Relaxed structures from a DFT study of the reaction SiH2Cl* → SiHCl* + H* (decomposition of an adsorbed fragment; the group's H moves to a surface Ge atom that is three or more bonds from its site, and its Si atom bonds to a surface Ge atom that is three or more bonds from its site) at the two atoms of one dimer (Ge-SiH2Cl and Ge-Cl) on otherwise clean Si(001)-2×1, with its top layer of Ge

They can include metastable forms and reference structures, such as a clean host or a free molecule. Learned potentials proposed many of the starting structures, and made any amorphous part.

A slab (Cl2Ge16H34Si97), relaxed in r2SCAN+rVV10 with the first 64 atoms held:
149
Lattice="15.3748 0 0 0 15.3748 0 0 0 25" pbc="T T F"
H 1.922 0.789 6
H 5.766 0.789 6
H 9.609 0.789 6
H 13.453 0.789 6
H 1.922 3.055 6
H 5.766 3.055 6
H 9.609 3.055 6
H 13.453 3.055 6
H 1.922 4.633 6
H 5.766 4.633 6
H 9.609 4.633 6
H 13.453 4.633 6
H 1.922 6.899 6
H 5.766 6.899 6
H 9.609 6.899 6
H 13.453 6.899 6
H 1.922 8.476 6
H 5.766 8.476 6
H 9.609 8.476 6
H 13.453 8.476 6
H 1.922 10.742 6
H 5.766 10.742 6
H 9.609 10.742 6
H 13.453 10.742 6
H 1.922 12.32 6
H 5.766 12.32 6
H 9.609 12.32 6
H 13.453 12.32 6
H 1.922 14.586 6
H 5.766 14.586 6
H 9.609 14.586 6
H 13.453 14.586 6
Si 1.922 1.922 6.968
Si 5.766 1.922 6.968
Si 9.609 1.922 6.968
Si 13.453 1.922 6.968
Si 1.922 5.766 6.968
Si 5.766 5.766 6.968
Si 9.609 5.766 6.968
Si 13.453 5.766 6.968
Si 1.922 9.609 6.968
Si 5.766 9.609 6.968
Si 9.609 9.609 6.968
Si 13.453 9.609 6.968
Si 1.922 13.453 6.968
Si 5.766 13.453 6.968
Si 9.609 13.453 6.968
Si 13.453 13.453 6.968
Si 0 1.922 8.327
Si 3.844 1.922 8.327
Si 7.687 1.922 8.327
Si 11.531 1.922 8.327
Si 0 5.766 8.327
Si 3.844 5.766 8.327
Si 7.687 5.766 8.327
Si 11.531 5.766 8.327
Si 0 9.609 8.327
Si 3.844 9.609 8.327
Si 7.687 9.609 8.327
Si 11.531 9.609 8.327
Si 0 13.453 8.327
Si 3.844 13.453 8.327
Si 7.687 13.453 8.327
Si 11.531 13.453 8.327
Si 3.889 3.846 9.688
Si 7.66 3.844 9.682
Si 11.56 3.848 9.696
Si 15.355 3.844 9.683
Si 3.855 7.683 9.676
Si 7.648 7.684 9.68
Si 11.572 7.671 9.664
Si 15.337 7.687 9.68
Si 3.892 11.538 9.678
Si 7.678 11.539 9.681
Si 11.599 11.545 9.672
Si 15.368 11.533 9.684
Si 3.861 15.369 9.693
Si 7.637 15.373 9.699
Si 11.517 15.373 9.706
Si 15.319 15.371 9.681
Si 9.621 7.678 10.926
Si 9.652 11.577 10.933
Si 1.936 3.847 10.966
Si 9.598 3.864 10.984
Si 1.906 7.694 10.967
Si 1.949 11.533 10.966
Si 9.559 15.34 11.031
Si 1.894 15.373 10.961
Si 5.787 3.844 11.13
Si 13.466 3.842 11.119
Si 5.741 7.69 11.097
Si 13.446 7.691 11.107
Si 13.487 11.53 11.115
Si 5.783 11.55 11.104
Si 5.746 15.346 11.143
Si 13.421 15.354 11.114
Si 9.726 9.625 12.159
Si 1.917 1.922 12.295
Si 9.595 1.943 12.316
Si 1.917 5.77 12.301
Si 9.59 5.789 12.323
Si 1.944 9.613 12.309
Si 1.909 13.457 12.302
Si 9.552 13.417 12.402
Si 5.74 1.909 12.513
Si 13.478 1.906 12.496
Si 5.739 5.784 12.516
Si 13.475 5.77 12.503
Si 5.763 9.618 12.459
Si 13.467 9.608 12.504
Si 13.429 13.441 12.526
Si 5.787 13.428 12.573
Si 7.865 9.624 13.489
Si 11.46 5.765 13.748
Si 11.46 9.753 13.731
Si 7.719 1.726 13.807
Si 0.079 1.787 13.798
Si 11.477 1.893 13.755
Si 3.753 2.048 13.797
Si 3.754 5.65 13.797
Si 0.078 5.908 13.805
Si 7.713 5.896 13.836
Si 0.081 9.477 13.783
Si 3.8 9.753 13.799
Si 11.452 13.23 13.838
Si 3.759 13.32 13.793
Si 0.055 13.581 13.789
Si 7.754 13.405 13.943
Ge 0.931 3.847 14.6
Ge 2.922 7.713 14.612
Ge 0.921 11.531 14.59
Ge 10.565 15.254 14.638
Ge 2.899 15.366 14.607
Ge 8.442 3.795 14.655
Ge 10.874 7.765 14.901
Ge 10.906 3.827 15.021
Ge 8.384 7.89 15.048
Ge 8.448 11.327 15.056
Ge 3.313 3.848 15.407
Ge 0.532 7.704 15.422
Ge 11.012 11.435 15.432
Ge 3.296 11.537 15.406
Ge 8.193 15.317 15.42
Ge 0.516 15.366 15.41
H 11.276 3.834 16.505
Si 7.746 9.61 16.675
Cl 11.692 7.732 16.939
Cl 5.716 9.437 17.071
H 8.41 9.552 18.005

A slab (Cl2Ge16H34Si97), relaxed in r2SCAN+rVV10 with the first 64 atoms held:
149
Lattice="15.3748 0 0 0 15.3748 0 0 0 25" pbc="T T F"
H 1.922 0.789 6
H 5.766 0.789 6
H 9.609 0.789 6
H 13.453 0.789 6
H 1.922 3.055 6
H 5.766 3.055 6
H 9.609 3.055 6
H 13.453 3.055 6
H 1.922 4.633 6
H 5.766 4.633 6
H 9.609 4.633 6
H 13.453 4.633 6
H 1.922 6.899 6
H 5.766 6.899 6
H 9.609 6.899 6
H 13.453 6.899 6
H 1.922 8.476 6
H 5.766 8.476 6
H 9.609 8.476 6
H 13.453 8.476 6
H 1.922 10.742 6
H 5.766 10.742 6
H 9.609 10.742 6
H 13.453 10.742 6
H 1.922 12.32 6
H 5.766 12.32 6
H 9.609 12.32 6
H 13.453 12.32 6
H 1.922 14.586 6
H 5.766 14.586 6
H 9.609 14.586 6
H 13.453 14.586 6
Si 1.922 1.922 6.968
Si 5.766 1.922 6.968
Si 9.609 1.922 6.968
Si 13.453 1.922 6.968
Si 1.922 5.766 6.968
Si 5.766 5.766 6.968
Si 9.609 5.766 6.968
Si 13.453 5.766 6.968
Si 1.922 9.609 6.968
Si 5.766 9.609 6.968
Si 9.609 9.609 6.968
Si 13.453 9.609 6.968
Si 1.922 13.453 6.968
Si 5.766 13.453 6.968
Si 9.609 13.453 6.968
Si 13.453 13.453 6.968
Si 0 1.922 8.327
Si 3.844 1.922 8.327
Si 7.687 1.922 8.327
Si 11.531 1.922 8.327
Si 0 5.766 8.327
Si 3.844 5.766 8.327
Si 7.687 5.766 8.327
Si 11.531 5.766 8.327
Si 0 9.609 8.327
Si 3.844 9.609 8.327
Si 7.687 9.609 8.327
Si 11.531 9.609 8.327
Si 0 13.453 8.327
Si 3.844 13.453 8.327
Si 7.687 13.453 8.327
Si 11.531 13.453 8.327
Si 7.636 -0.001 9.696
Si 15.32 0.001 9.685
Si 3.893 3.846 9.692
Si 7.67 3.844 9.69
Si 11.562 3.849 9.702
Si 15.352 3.844 9.689
Si 3.856 7.681 9.68
Si 7.644 7.683 9.679
Si 11.569 7.673 9.665
Si 15.335 7.684 9.682
Si 3.887 11.539 9.677
Si 7.666 11.537 9.672
Si 11.595 11.544 9.666
Si 15.369 11.534 9.681
Si 3.865 15.371 9.696
Si 11.524 15.37 9.698
Si 9.616 7.651 10.923
Si 9.64 11.566 10.915
Si 1.896 0.004 10.963
Si 1.938 3.848 10.968
Si 9.606 3.855 11.002
Si 1.905 7.69 10.969
Si 1.946 11.535 10.968
Si 9.569 15.354 11.008
Si 13.418 0.005 11.118
Si 5.793 3.845 11.134
Si 13.465 3.846 11.131
Si 5.743 7.677 11.105
Si 13.442 7.671 11.111
Si 13.483 11.538 11.106
Si 5.778 11.553 11.102
Si 5.752 15.363 11.15
Si 9.701 9.611 12.135
Si 1.916 1.925 12.302
Si 9.597 1.919 12.328
Si 1.913 5.77 12.307
Si 9.597 5.786 12.345
Si 1.945 9.613 12.306
Si 9.538 13.417 12.346
Si 1.909 13.46 12.3
Si 5.762 1.923 12.535
Si 13.442 1.92 12.527
Si 5.755 5.775 12.536
Si 13.437 5.763 12.535
Si 5.75 9.616 12.45
Si 13.502 9.608 12.477
Si 13.45 13.455 12.508
Si 5.779 13.437 12.564
Si 7.85 9.614 13.485
Si 11.477 9.631 13.665
Si 0.069 1.796 13.797
Si 7.752 1.788 13.828
Si 3.759 2.057 13.801
Si 11.45 2.055 13.822
Si 3.757 5.644 13.801
Si 11.427 5.653 13.811
Si 0.066 5.904 13.804
Si 0.092 9.475 13.789
Si 3.795 9.749 13.799
Si 3.756 13.328 13.793
Si 11.434 13.405 13.766
Si 0.061 13.59 13.795
Si 7.732 5.85 13.869
Si 7.757 13.47 13.917
Ge 2.9 0.003 14.607
Ge 10.53 0.034 14.649
Ge 0.927 3.85 14.608
Ge 2.921 7.705 14.612
Ge 0.925 11.536 14.589
Ge 8.669 3.81 14.68
Ge 10.875 7.701 14.905
Ge 8.386 7.879 15.035
Ge 8.322 11.356 15.045
Ge 10.822 11.467 15.022
Ge 0.517 0.005 15.411
Ge 3.309 3.85 15.415
Ge 11.054 3.857 15.437
Ge 0.531 7.696 15.422
Ge 3.298 11.54 15.404
Ge 8.165 15.354 15.442
H 11.432 11.446 16.429
Si 7.789 9.588 16.674
Cl 11.689 7.843 16.941
Cl 5.767 9.472 17.106
H 8.487 9.59 17.988
